Relaxed structures from a DFT study of interstitial Ti in B4C (Cm)

They can include metastable forms and reference structures, such as a clean host or a free molecule. Learned potentials proposed many of the starting structures, and made any amorphous part.

A periodic cell (B96C24Ti, charge -3, net moment 3 μB), relaxed in r2SCAN with forces of up to 0.23 eV/Å left:
121
Lattice="-4.8622 0 8.8409 -8.7521 -5.594 -0.0004 8.7521 -5.594 0.0004" pbc="T T T"
B -4.372 -8.387 0.015
B 0.019 -5.593 0.004
B 4.15 -8.446 0.132
B 0.844 -9.774 0.535
B -3.5 -6.965 0.52
B 0.878 -7.017 0.527
B 5.141 -6.955 0.477
B 0.869 -4.155 0.532
B 5.243 -4.223 0.516
B 0.872 -1.43 0.538
B -3.602 -4.319 0.626
B -1.991 -9.3 1.343
B -1.978 -7.498 1.344
B 2.384 -4.685 1.349
B -1.942 -1.965 1.337
B -0.586 -10.296 1.429
B -6.375 -6.505 1.371
B -0.559 -6.506 1.438
B 2.377 -6.479 1.361
B -6.407 -4.726 1.38
B -2.05 -3.831 1.38
B 3.816 -3.695 1.449
B -4.935 -7.487 1.453
B 3.766 -7.506 1.475
B -0.582 -4.714 1.456
B -5.017 -3.774 1.527
B -0.57 -0.915 1.484
B 0.94 -7.012 2.246
B -3.429 -1.411 2.239
B 0.927 -9.755 2.276
B -3.41 -6.996 2.286
B -3.47 -4.288 2.316
B 0.938 -4.172 2.278
B 5.338 -4.224 2.271
B 0.943 -1.42 2.288
B -2.475 -8.403 2.804
B -6.951 -5.598 2.81
B 1.815 -5.585 2.786
B -2.56 -2.86 2.753
B -4.32 -8.402 2.92
B -8.745 -5.592 2.904
B 0.033 -5.616 2.907
B -4.35 -2.831 2.915
C 1.115 -8.343 2.99
C -3.304 -5.661 3.149
C 5.435 -5.622 3.069
C 1.073 -2.796 3.113
B 4.096 -5.601 3.533
B -0.284 -2.823 3.544
B -4.648 -5.574 3.592
B 0.022 -8.656 3.956
C -1.508 -8.446 4.095
C -5.993 -5.589 4.089
C 2.772 -5.568 4.065
C -1.618 -2.834 4.061
B 2.027 -8.355 4.259
B -6.804 -8.384 4.434
C -5.068 -8.388 4.406
C -9.514 -5.653 4.363
B -2.409 -5.64 4.433
C -0.685 -5.616 4.401
C -5.016 -2.802 4.374
B -2.479 -0.04 4.395
B -1.705 -9.77 4.924
B 2.85 -6.95 4.895
B -1.559 -4.186 4.937
B -1.563 -1.473 4.915
B -1.515 -7.083 4.952
B -5.929 -6.943 4.961
B -5.99 -4.22 4.959
B 2.811 -4.226 4.957
B -7.67 -3.632 5.342
B -8.901 -4.745 5.61
B -4.356 -1.917 5.684
B -3.069 -10.34 5.838
B -4.456 -9.305 5.781
B -4.422 -7.496 5.777
B 1.433 -7.502 5.824
B -8.823 -6.536 5.751
B -0.008 -6.486 5.79
B -3.004 -4.721 5.844
B -0.042 -4.697 5.767
B -4.444 -3.742 5.755
B -2.997 -0.952 5.811
B -7.374 -7.475 5.86
B -2.981 -6.526 5.859
B 1.372 -3.695 5.865
B -1.571 -9.814 6.649
B 3.077 -6.884 6.596
B -1.476 -7.011 6.7
B -5.861 -6.941 6.722
B -1.484 -4.188 6.687
B 2.867 -4.218 6.723
B -1.502 -1.455 6.672
B -5.834 -4.172 6.784
B -4.993 -8.387 7.218
B -9.392 -5.651 7.197
B -0.58 -5.583 7.237
B -4.819 -2.76 7.152
B -6.789 -8.381 7.333
B -11.188 -5.635 7.313
B -2.392 -5.602 7.325
Ti -8.205 -3.576 7.416
B -6.458 -2.558 7.385
C -1.441 -8.421 7.48
C 2.986 -5.574 7.491
C -1.335 -2.813 7.509
C -5.708 -5.59 7.552
B -2.659 -2.794 8.017
B -2.717 -8.417 8.078
B 1.683 -6.058 8.134
B -7.051 -5.275 8.097
C -4.067 -8.395 8.53
C -8.457 -5.64 8.498
C 0.301 -5.539 8.543
C -3.984 -2.786 8.529
C -7.107 -1.954 8.612
C -7.501 -8.39 8.823
C -11.896 -5.616 8.822
C -3.115 -5.585 8.82
B 3.857 -5.607 8.823

A periodic cell (B96C24Ti, charge -4, net moment 2 μB), relaxed in r2SCAN with forces of up to 0.24 eV/Å left:
121
Lattice="-4.8622 0 8.8409 -8.7521 -5.594 -0.0004 8.7521 -5.594 0.0004" pbc="T T T"
B -8.73 -5.597 0.004
B -0.021 -5.6 0.004
C 1.726 -5.614 0.002
B -4.365 -2.795 0.021
B 4.052 -2.883 0.123
B -3.623 -6.99 0.434
B 0.876 -9.747 0.531
B 5.258 -6.964 0.528
B -3.504 -4.23 0.521
B 0.888 -1.427 0.532
B 0.884 -7.018 0.555
B 5.097 -4.312 0.618
B 0.849 -4.172 0.559
B -2.058 -9.407 1.339
B -1.909 -7.552 1.343
B -0.588 -10.306 1.445
B -6.373 -6.465 1.366
B 2.388 -6.5 1.391
B -6.366 -4.679 1.353
B -0.579 -4.701 1.448
B 2.338 -4.727 1.415
B -1.986 -3.708 1.351
B -1.972 -1.906 1.351
B -0.551 -0.912 1.44
B -4.976 -7.478 1.469
B 3.826 -7.488 1.462
B -0.551 -6.51 1.513
B 3.703 -3.768 1.542
B -4.93 -3.696 1.453
B -3.431 -7.006 2.228
B 0.936 -9.758 2.279
B 0.961 -7.009 2.307
B 5.292 -4.282 2.299
B -3.408 -4.226 2.277
B 0.929 -4.153 2.303
B -3.403 -1.402 2.293
B 0.946 -1.412 2.251
B -2.568 -8.435 2.742
B -6.939 -5.577 2.791
B 1.81 -5.595 2.837
B -2.467 -2.812 2.813
B -4.362 -8.429 2.907
B -8.717 -5.61 2.904
B 0.021 -5.587 2.929
B -4.311 -2.809 2.928
C 1.123 -2.734 3.003
C 1.078 -8.388 3.124
C 5.455 -5.655 3.145
C -3.304 -5.626 3.075
B -0.298 -8.399 3.502
B -4.647 -5.618 3.528
B 4.116 -5.535 3.603
B 0.039 -3.068 3.986
C -1.622 -8.425 4.051
C -5.971 -5.561 4.064
C 2.773 -5.579 4.113
C -1.503 -2.855 4.101
B -6.717 -8.346 4.273
C -5.008 -8.399 4.378
C -0.751 -5.658 4.377
C -9.428 -5.602 4.397
B -2.462 -5.633 4.401
B -6.798 -2.789 4.445
C -5.058 -2.792 4.414
B -2.4 -0.041 4.431
B -1.552 -9.771 4.932
B -1.555 -7.066 4.917
B -5.898 -6.944 4.902
B -1.691 -4.18 4.933
B -1.502 -1.483 4.947
B 2.838 -6.942 4.975
B -5.926 -4.224 4.965
B 2.749 -4.21 4.992
B 1.037 -3.608 5.331
B -0.139 -4.742 5.65
B -4.336 -7.505 5.685
B -2.994 -10.309 5.84
B -4.427 -9.322 5.76
B -7.313 -7.493 5.837
B -8.75 -6.474 5.785
B -2.983 -6.546 5.815
B -0.058 -6.529 5.756
B -8.786 -4.687 5.761
B -3.056 -4.747 5.845
B -4.441 -3.712 5.794
B -4.408 -1.904 5.788
B 1.392 -7.474 5.872
B -7.365 -3.692 5.873
B -2.97 -0.929 5.856
B -5.642 -6.865 6.599
B -1.478 -9.777 6.683
B -10.217 -7.007 6.69
B -1.491 -7.05 6.674
B 2.908 -6.942 6.735
B -5.87 -4.213 6.736
B -1.554 -4.226 6.654
B -5.806 -9.753 6.8
B -4.794 -8.342 7.155
B -9.326 -5.577 7.226
B -0.632 -5.648 7.205
B -4.957 -2.792 7.234
B -11.139 -5.6 7.319
B -2.43 -5.635 7.325
B -6.768 -2.787 7.343
B -6.432 -8.12 7.37
C -1.422 -2.827 7.43
C -1.325 -8.409 7.512
C -5.747 -5.568 7.508
Ti 0.598 -3.511 7.471
C 3.043 -5.588 7.558
B -2.651 -8.375 8.011
B -7.059 -6.054 8.139
B 1.701 -5.241 8.096
B -2.606 -2.85 8.218
C -3.969 -8.372 8.54
C 0.295 -5.641 8.505
C -8.45 -5.543 8.534
C -4.019 -2.807 8.54
C -7.089 -7.538 8.629
C -11.86 -5.581 8.822
C -7.491 -2.796 8.831

A periodic cell (B252C63Ti, charge +4), relaxed in r2SCAN:
316
Lattice="1.4589 0 13.2618 -10.6971 -8.391 -4.4211 10.6971 -8.391 4.4211" pbc="T T T"
B -8.268 -9.262 -3.091
B -8.303 -7.469 -3.084
B -5.376 -7.017 -2.151
B -5.356 -9.764 -2.15
B -4.477 -11.188 -1.635
B -8.839 -8.345 -1.616
B -4.511 -5.596 -1.638
B -6.257 -11.188 -1.517
B -6.302 -5.593 -1.516
C -5.225 -8.392 -1.327
B -6.56 -8.363 -0.852
B -2.227 -5.63 -0.885
B -2.208 -11.188 -0.843
C -3.547 -11.189 -0.335
C -7.902 -8.376 -0.335
C -3.559 -5.607 -0.349
C -2.705 -2.797 -0.058
C -2.643 -13.981 -0.02
B -0.006 -11.188 -0.001
B -4.373 -8.396 0.002
C -2.643 -8.396 -0.02
B 0.884 -15.327 0.519
B 0.869 -12.621 0.526
B -3.503 -12.544 0.53
B -3.503 -9.832 0.529
B 0.868 -9.756 0.526
B -7.837 -9.718 0.526
B 0.884 -7.05 0.518
B -7.873 -7.015 0.53
B -3.507 -6.964 0.524
B -3.566 -4.266 0.506
B 0.909 -4.175 0.522
B 0.908 -1.42 0.523
B -2.002 -14.878 1.349
B 2.379 -12.088 1.347
B 2.378 -10.289 1.347
B -2.002 -7.499 1.349
B 2.394 -6.517 1.337
B 2.429 -4.723 1.33
B -2.115 -3.734 1.288
B -2.115 -1.861 1.288
B -0.565 -15.842 1.437
B -1.995 -13.081 1.351
B -0.576 -12.096 1.434
B -6.357 -10.276 1.353
B -0.576 -10.281 1.434
B -4.941 -9.297 1.443
B -1.995 -9.296 1.35
B -4.951 -7.484 1.435
B -6.37 -6.49 1.351
B -0.565 -6.535 1.436
B -0.559 -4.771 1.419
B -0.559 -0.824 1.419
B 0.955 -15.332 2.277
B -3.433 -12.56 2.282
B 0.94 -12.606 2.273
B 5.315 -12.563 2.27
B -3.433 -9.817 2.282
B 0.94 -9.771 2.274
B 5.316 -9.813 2.27
B -7.8 -9.749 2.282
B -7.811 -7.013 2.276
B -3.437 -6.976 2.272
B 0.955 -7.045 2.277
B 5.321 -6.968 2.27
B -3.484 -4.244 2.282
B 1.07 -4.221 2.31
B 5.341 -4.221 2.271
Ti -0.52 -2.797 2.312
B 1.07 -1.373 2.311
B -2.558 -13.983 2.797
B 1.813 -11.188 2.794
B -2.558 -8.394 2.797
B 6.186 -8.389 2.783
B 1.857 -5.64 2.805
B -2.62 -2.798 2.836
B 0.016 -11.189 2.907
B -4.355 -8.393 2.91
B 4.395 -8.393 2.905
B 0.035 -5.625 2.929
C 1.071 -13.98 3.104
C -3.311 -11.188 3.108
C 5.429 -11.188 3.094
C -7.688 -8.391 3.099
C 1.071 -8.397 3.104
C -3.32 -5.599 3.099
C 5.472 -5.593 3.094
C 1.188 -2.797 3.178
B 8.47 -8.355 3.536
B -0.271 -13.944 3.588
B -4.653 -11.188 3.591
B 4.079 -11.188 3.559
B -9.021 -8.363 3.606
B -0.271 -8.432 3.587
B -4.665 -5.623 3.592
B 4.137 -5.621 3.569
C -1.611 -13.982 4.086
C -6.002 -11.188 4.082
C 2.754 -11.188 4.088
C -1.611 -8.395 4.085
C 7.138 -8.379 4.072
C -5.999 -5.595 4.089
C 2.795 -5.609 4.087
C -1.512 -2.797 4.124
B 1.942 -13.979 4.424
C 3.675 -13.979 4.399
B -2.436 -11.188 4.425
C -0.703 -11.188 4.399
B 6.278 -11.188 4.411
B -6.812 -8.395 4.425
C -5.08 -8.395 4.398
B 1.942 -8.397 4.424
C 3.675 -8.397 4.399
B -2.453 -5.607 4.416
C -0.712 -5.616 4.392
B 6.324 -5.589 4.423
B 2.106 -2.797 4.411
C 3.765 -2.797 4.415
B 0.134 -2.799 4.497
B 2.806 -12.544 4.95
B -5.941 -9.83 4.949
B 2.806 -9.832 4.95
B 7.131 -9.72 4.927
B -5.942 -6.959 4.947
B -1.564 -7.042 4.942
B 7.19 -7.022 4.945
B 2.859 -4.268 4.947
B -1.564 -12.62 4.951
B -1.564 -9.757 4.952
B 2.825 -6.97 4.951
B -1.594 -4.179 4.951
B -0.092 -4.697 5.714
B -0.092 -0.896 5.715
B -0.043 -15.872 5.758
B 4.307 -13.085 5.77
B -0.053 -12.088 5.768
B -0.054 -10.288 5.768
B -4.428 -9.297 5.766
B 4.307 -9.291 5.77
B -4.429 -7.496 5.764
B 4.327 -7.495 5.773
B -0.042 -6.503 5.758
B 1.377 -3.69 5.803
B 4.34 -3.709 5.774
B 1.377 -1.904 5.803
B 1.376 -14.892 5.852
B 1.365 -13.077 5.857
B -3.006 -12.096 5.857
B 5.716 -12.098 5.859
B -3.006 -10.281 5.857
B 5.716 -10.279 5.859
B -7.383 -9.302 5.859
B 1.365 -9.3 5.857
B -7.384 -7.484 5.856
B 1.376 -7.484 5.852
B -3.009 -6.506 5.852
B 5.746 -6.502 5.856
B -3.024 -4.689 5.859
B 5.755 -4.689 5.864
B -1.488 -12.611 6.697
B 2.879 -12.561 6.7
B -5.865 -9.814 6.698
B -1.488 -9.765 6.697
B 2.879 -9.815 6.7
B 7.214 -9.741 6.704
B -5.862 -6.967 6.694
B -1.477 -7.016 6.693
B 2.886 -6.972 6.697
B 7.26 -7.01 6.694
B -1.505 -4.173 6.701
B 2.896 -4.236 6.704
B 3.756 -13.984 7.217
B -0.613 -11.188 7.216
B -4.985 -8.393 7.213
B 3.756 -8.392 7.217
B -0.603 -5.584 7.212
B 3.748 -2.797 7.222
B 1.961 -13.986 7.329
B -2.408 -11.189 7.326
B 6.305 -11.188 7.345
B -6.778 -8.388 7.319
B 1.96 -8.39 7.328
B -2.411 -5.595 7.326
B 6.342 -5.594 7.331
B 1.947 -2.797 7.323
B 10.732 -8.361 7.351
C -1.356 -13.993 7.517
C -5.734 -11.188 7.528
C 3.01 -11.188 7.523
C -1.356 -8.383 7.517
C 7.377 -8.387 7.521
C -5.731 -5.595 7.518
C 3.009 -5.594 7.52
C -1.361 -2.797 7.51
B 1.667 -11.188 8.003
B -2.698 -8.4 8
B 6.032 -8.363 8.014
B 1.676 -5.622 8.027
C 0.33 -11.188 8.508
C -4.038 -8.393 8.502
C 4.698 -8.39 8.51
C 0.33 -5.589 8.502
B -0.49 -13.987 8.843
C 1.242 -13.987 8.819
B -4.856 -11.188 8.844
C -3.125 -11.188 8.815
B 3.872 -11.188 8.846
C 5.604 -11.188 8.827
C -7.489 -8.377 8.815
B -0.49 -8.389 8.842
C 1.242 -8.389 8.819
B 8.244 -8.379 8.838
C 9.985 -8.37 8.813
B -4.864 -5.592 8.837
C -3.13 -5.593 8.815
B 3.885 -5.59 8.846
C 5.617 -5.59 8.819
B -0.497 -2.797 8.842
C 1.232 -2.797 8.815
B 0.381 -15.42 9.368
B -3.979 -12.624 9.363
B 4.748 -12.627 9.371
B 0.382 -12.549 9.368
B -3.979 -9.752 9.363
B 0.382 -9.827 9.368
B 9.103 -9.805 9.372
B 4.748 -9.75 9.371
B -3.99 -7.031 9.361
B 0.38 -6.956 9.367
B 4.755 -7.027 9.369
B 9.133 -6.944 9.364
B -3.994 -4.157 9.364
B 0.38 -4.234 9.367
B 4.756 -4.155 9.37
B 0.38 -1.36 9.367
B 1.893 -14.887 10.186
B 1.891 -13.087 10.187
B -2.469 -12.089 10.179
B 6.257 -12.088 10.188
B -2.469 -10.287 10.179
B 6.257 -10.288 10.189
B 1.891 -9.289 10.187
B 1.893 -7.488 10.186
B -2.482 -6.494 10.182
B 6.268 -6.489 10.185
B -2.487 -4.693 10.184
B 6.269 -4.688 10.187
B 1.892 -3.699 10.189
B 1.891 -1.895 10.189
B -1.062 -14.897 10.278
B -1.058 -13.079 10.276
B 3.309 -12.097 10.279
B -5.412 -10.279 10.28
B 3.308 -10.279 10.279
B -1.057 -9.297 10.275
B 7.673 -9.297 10.28
B -1.063 -7.48 10.278
B 7.688 -7.48 10.274
B -5.428 -6.495 10.271
B 3.314 -6.501 10.277
B 3.313 -4.684 10.28
B -1.066 -3.709 10.273
B -1.066 -1.886 10.273
B 0.456 -15.404 11.117
B 0.457 -12.562 11.116
B 4.827 -12.611 11.118
B 0.458 -9.814 11.116
B 4.827 -9.765 11.118
B 9.192 -9.812 11.122
B 0.455 -6.972 11.117
B 4.835 -7.018 11.115
B 9.219 -6.969 11.115
B 0.454 -4.22 11.117
B 4.831 -4.171 11.119
B 0.454 -1.373 11.117
B 1.331 -13.985 11.634
B 5.703 -11.188 11.635
B 1.331 -8.391 11.634
B 10.093 -8.401 11.633
B 5.711 -5.593 11.634
B 1.325 -2.797 11.639
B -0.465 -13.983 11.75
B -0.465 -8.394 11.749
B 8.286 -8.391 11.747
B 3.919 -5.598 11.74
B -0.476 -2.797 11.733
B 3.906 -11.188 11.751
C 0.59 -11.188 11.938
C 4.966 -8.389 11.939
C 0.591 -5.589 11.948
B 3.621 -13.966 12.405
B 7.99 -11.188 12.422
B 3.621 -8.411 12.405
B 7.999 -5.585 12.421
B 3.621 -2.797 12.41
C 2.284 -13.98 12.922
C 6.653 -11.188 12.922
C 2.284 -8.397 12.921
C 11.027 -8.396 12.923
C 6.659 -5.593 12.923
C 2.276 -2.798 12.946
B 1.476 -16.761 13.246
C 3.188 -11.188 13.241
C 7.566 -8.392 13.236
B 1.476 -5.616 13.246
C 3.208 -5.608 13.236
B 5.833 -8.394 13.258
B 6.704 -9.829 13.785
B 6.707 -6.954 13.782
B 8.211 -9.292 14.604
B 8.214 -7.492 14.603
B 5.259 -13.075 14.694
B 5.26 -9.302 14.694
B 5.269 -7.491 14.692
B 5.285 -3.706 14.7
C 11.288 -8.396 16.369

A periodic cell (B252C63Ti, charge +2), relaxed in r2SCAN with forces of up to 0.14 eV/Å left:
316
Lattice="1.4589 0 13.2618 -10.6971 -8.391 -4.4211 10.6971 -8.391 4.4211" pbc="T T T"
B -8.277 -9.291 -3.064
B -8.31 -7.495 -3.084
B -5.36 -9.765 -2.152
B -5.373 -7.014 -2.154
B -4.485 -11.188 -1.634
B -8.852 -8.387 -1.629
B -4.502 -5.58 -1.639
B -6.281 -11.19 -1.524
B -6.302 -5.595 -1.529
C -5.234 -8.389 -1.33
B -2.236 -5.638 -0.872
B -2.208 -11.189 -0.848
B -6.571 -8.385 -0.843
C -2.981 -2.788 -0.439
C -3.545 -11.189 -0.34
C -7.913 -8.388 -0.343
C -3.554 -5.588 -0.333
C -2.641 -13.993 -0.029
B -4.371 -8.39 -0.006
C -2.64 -8.385 -0.027
Ti -1.026 -2.877 0.118
B 0.873 -15.35 0.516
B -3.499 -12.552 0.518
B 0.866 -12.627 0.522
B -7.868 -9.751 0.513
B -3.498 -9.827 0.519
B 0.867 -9.754 0.522
B -7.877 -7.028 0.518
B -3.508 -6.952 0.526
B 0.879 -7.034 0.521
B -3.421 -4.184 0.487
B 0.96 -4.181 0.531
B 0.944 -1.424 0.524
B -1.998 -14.895 1.342
B -1.992 -13.093 1.337
B 2.375 -12.092 1.343
B -6.359 -10.289 1.328
B 2.376 -10.288 1.343
B -1.991 -9.286 1.338
B -1.998 -7.485 1.344
B -6.37 -6.492 1.338
B 2.393 -6.498 1.341
B -0.573 -15.888 1.421
B -0.578 -12.1 1.425
B -0.578 -10.28 1.426
B -4.942 -9.301 1.423
B -4.95 -7.485 1.427
B -0.567 -6.5 1.431
B 2.429 -4.703 1.363
B -0.514 -4.695 1.507
B -0.524 -0.927 1.474
B -2.016 -1.88 1.623
B -2.016 -3.749 1.656
B 0.947 -15.365 2.268
B -3.426 -12.565 2.266
B 0.935 -12.615 2.267
B 5.305 -12.563 2.251
B -7.792 -9.765 2.257
B -3.426 -9.814 2.267
B 0.935 -9.767 2.268
B 5.308 -9.813 2.25
B -7.805 -7.017 2.265
B -3.437 -6.975 2.27
B 0.954 -7.02 2.273
B 5.326 -6.973 2.267
B -3.474 -4.229 2.311
B 1.001 -4.175 2.299
B 5.34 -4.221 2.268
B 0.991 -1.43 2.292
B -2.554 -13.987 2.785
B 1.795 -11.191 2.789
B -2.554 -8.392 2.787
B 6.199 -8.405 2.78
B 1.855 -5.606 2.797
B 0.009 -11.191 2.897
B -4.351 -8.394 2.895
B 4.398 -8.393 2.892
B 0.059 -5.6 2.93
B -2.626 -2.802 2.957
C 1.067 -13.994 3.091
C -3.291 -11.19 3.089
C 5.326 -11.188 3.059
C -7.66 -8.395 3.084
C 1.069 -8.39 3.095
C -3.325 -5.615 3.11
C 5.465 -5.597 3.088
C 1.066 -2.801 3.112
B 3.994 -11.188 3.539
B -9.006 -8.363 3.537
B -0.273 -13.971 3.579
B -4.634 -11.189 3.561
B -0.271 -8.409 3.581
B 8.466 -8.353 3.552
B -4.666 -5.612 3.592
B 4.131 -5.604 3.582
B -0.264 -2.797 3.653
C -1.611 -13.983 4.078
C -5.973 -11.188 4.067
C 2.698 -11.19 4.107
C -1.61 -8.395 4.078
C 7.145 -8.399 4.088
C -6.004 -5.59 4.083
C 2.791 -5.603 4.084
C -1.607 -2.798 4.158
B 1.938 -13.991 4.415
C 3.674 -13.981 4.388
B -2.43 -11.189 4.415
C -0.7 -11.189 4.392
B 6.201 -11.186 4.369
B -6.795 -8.39 4.403
C -5.068 -8.389 4.385
B 1.94 -8.391 4.418
C 3.676 -8.399 4.389
B -2.433 -5.603 4.418
C -0.693 -5.599 4.398
B 6.326 -5.597 4.414
B 1.958 -2.799 4.421
C 3.687 -2.799 4.383
B -1.558 -12.623 4.942
B 2.799 -12.553 4.948
B -5.921 -9.827 4.925
B -1.558 -9.755 4.943
B 7.249 -9.795 4.912
B -5.935 -6.954 4.938
B -1.558 -7.039 4.941
B 2.822 -6.963 4.942
B 7.189 -7.034 4.945
B 2.83 -4.237 4.936
B 2.799 -9.827 4.95
B -1.555 -4.178 4.967
B -4.414 -9.286 5.748
B 4.338 -3.698 5.75
B -0.05 -15.879 5.756
B 1.373 -14.9 5.848
B 4.319 -13.086 5.758
B -2.999 -12.097 5.848
B -0.048 -12.09 5.761
B -2.999 -10.28 5.848
B -0.049 -10.288 5.762
B -7.364 -9.297 5.828
B 4.318 -9.295 5.761
B -7.376 -7.487 5.842
B -4.424 -7.489 5.755
B 4.328 -7.497 5.76
B -3.001 -6.509 5.849
B -0.048 -6.5 5.761
B 5.748 -6.503 5.847
B -0.044 -4.703 5.768
B 5.755 -4.687 5.844
B 1.384 -3.711 5.844
B 1.383 -1.887 5.843
B -0.045 -0.894 5.765
B 1.366 -13.086 5.853
B 5.734 -12.09 5.852
B 5.73 -10.293 5.852
B 1.366 -9.293 5.856
B 1.374 -7.48 5.85
B -3.01 -4.695 5.851
B -1.483 -12.61 6.69
B 2.883 -12.564 6.692
B -5.844 -9.81 6.672
B -1.483 -9.767 6.69
B 2.882 -9.814 6.695
B 7.239 -9.762 6.719
B -5.862 -6.97 6.684
B -1.485 -7.023 6.69
B 2.893 -6.971 6.687
B 7.261 -7.014 6.69
B -1.491 -4.186 6.69
B 2.906 -4.222 6.679
B 3.759 -13.985 7.206
B -0.608 -11.188 7.209
B -4.98 -8.39 7.202
B 3.76 -8.394 7.208
B -0.612 -5.604 7.207
B 3.781 -2.797 7.194
B 1.965 -13.989 7.322
B -2.4 -11.189 7.32
B 6.288 -11.189 7.345
B -6.777 -8.396 7.308
B 1.965 -8.388 7.324
B 10.745 -8.398 7.34
B -2.411 -5.603 7.321
B 6.346 -5.594 7.315
B 1.991 -2.798 7.292
C -1.351 -13.984 7.513
C -5.64 -11.187 7.483
C 3.007 -11.19 7.518
C -1.351 -8.393 7.516
C 7.373 -8.379 7.523
C -5.74 -5.599 7.508
C 3.036 -5.592 7.506
C -1.363 -2.797 7.476
B 1.665 -11.188 7.994
B -2.695 -8.396 7.988
B 6.033 -8.377 8.009
B 1.69 -5.62 7.962
C 0.332 -11.187 8.508
C -4.034 -8.394 8.493
C 4.696 -8.395 8.505
C 0.353 -5.609 8.479
B -0.485 -13.985 8.835
C 1.248 -13.987 8.815
B -4.823 -11.189 8.833
C -3.104 -11.188 8.817
B 3.862 -11.188 8.849
C 5.583 -11.188 8.822
C -7.503 -8.393 8.803
B -0.485 -8.39 8.838
C 1.247 -8.387 8.818
B 8.261 -8.387 8.835
C 10 -8.393 8.814
B -4.872 -5.602 8.828
C -3.143 -5.602 8.802
B 3.9 -5.597 8.826
C 5.628 -5.597 8.806
B -0.46 -2.796 8.752
C 1.265 -2.796 8.758
B -4.005 -4.161 9.346
B 0.402 -4.241 9.307
B 4.775 -4.159 9.347
B 0.406 -1.35 9.301
B 0.389 -15.42 9.356
B -3.967 -12.627 9.36
B 0.387 -12.551 9.366
B 4.743 -12.623 9.368
B -3.969 -9.751 9.36
B 0.386 -9.824 9.367
B 4.743 -9.753 9.368
B 9.14 -9.811 9.387
B -3.99 -7.035 9.356
B 0.389 -6.954 9.36
B 4.762 -7.032 9.36
B 9.137 -6.95 9.357
B -2.495 -4.699 10.144
B -1.064 -3.732 10.132
B 1.914 -3.707 10.109
B -1.062 -1.854 10.125
B 1.913 -1.882 10.109
B 1.898 -14.891 10.18
B 1.894 -13.091 10.186
B -2.463 -12.089 10.183
B 6.261 -12.089 10.182
B -2.465 -10.286 10.184
B 6.261 -10.287 10.182
B 1.894 -9.284 10.188
B 1.898 -7.483 10.184
B -2.483 -6.492 10.177
B 6.274 -6.496 10.176
B 6.282 -4.699 10.17
B -1.057 -14.899 10.265
B -1.052 -13.082 10.273
B 3.306 -12.097 10.281
B -5.408 -10.284 10.265
B 3.305 -10.279 10.281
B -1.053 -9.292 10.275
B 7.687 -9.293 10.271
B -1.058 -7.475 10.269
B 7.694 -7.479 10.267
B -5.433 -6.507 10.26
B 3.321 -6.498 10.265
B 3.332 -4.688 10.251
B 0.458 -15.416 11.104
B 0.461 -12.567 11.113
B 4.827 -12.611 11.113
B 0.461 -9.808 11.115
B 4.827 -9.766 11.113
B 9.206 -9.801 11.11
B 0.457 -6.958 11.109
B 4.836 -7.015 11.106
B 9.211 -6.963 11.106
B 0.453 -4.193 11.068
B 4.852 -4.175 11.094
B 0.453 -1.392 11.067
B -0.756 -2.782 11.51
B 1.483 -2.792 11.499
B 1.334 -13.995 11.629
B 5.703 -11.188 11.626
B 1.334 -8.38 11.632
B 10.084 -8.381 11.623
B 5.717 -5.595 11.623
B -0.461 -13.993 11.743
B 3.907 -11.189 11.748
B -0.461 -8.383 11.746
B 8.285 -8.384 11.739
B 3.92 -5.591 11.731
C 0.591 -11.188 11.934
C 4.957 -8.386 11.929
C 0.576 -5.55 11.932
B 3.725 -2.8 12.341
B 3.616 -13.98 12.405
B 7.994 -11.189 12.393
B 3.617 -8.4 12.405
B 8.003 -5.591 12.408
C 2.28 -13.993 12.923
C 6.657 -11.189 12.908
C 2.281 -8.386 12.925
C 11.051 -8.373 12.894
C 6.664 -5.592 12.914
C 2.411 -2.8 12.888
C 3.188 -11.19 13.238
B 5.826 -8.385 13.248
C 7.554 -8.384 13.221
C 3.198 -5.597 13.228
B 1.451 -0.006 13.246
B 1.454 -11.19 13.257
B 1.454 -5.59 13.257
B 6.693 -9.826 13.766
B 6.707 -6.951 13.776
B 8.204 -9.284 14.561
B 8.215 -7.491 14.596
B 5.253 -13.087 14.679
B 5.256 -9.293 14.679
B 5.267 -7.483 14.682
B 5.293 -3.705 14.687
C 11.273 -8.424 16.343
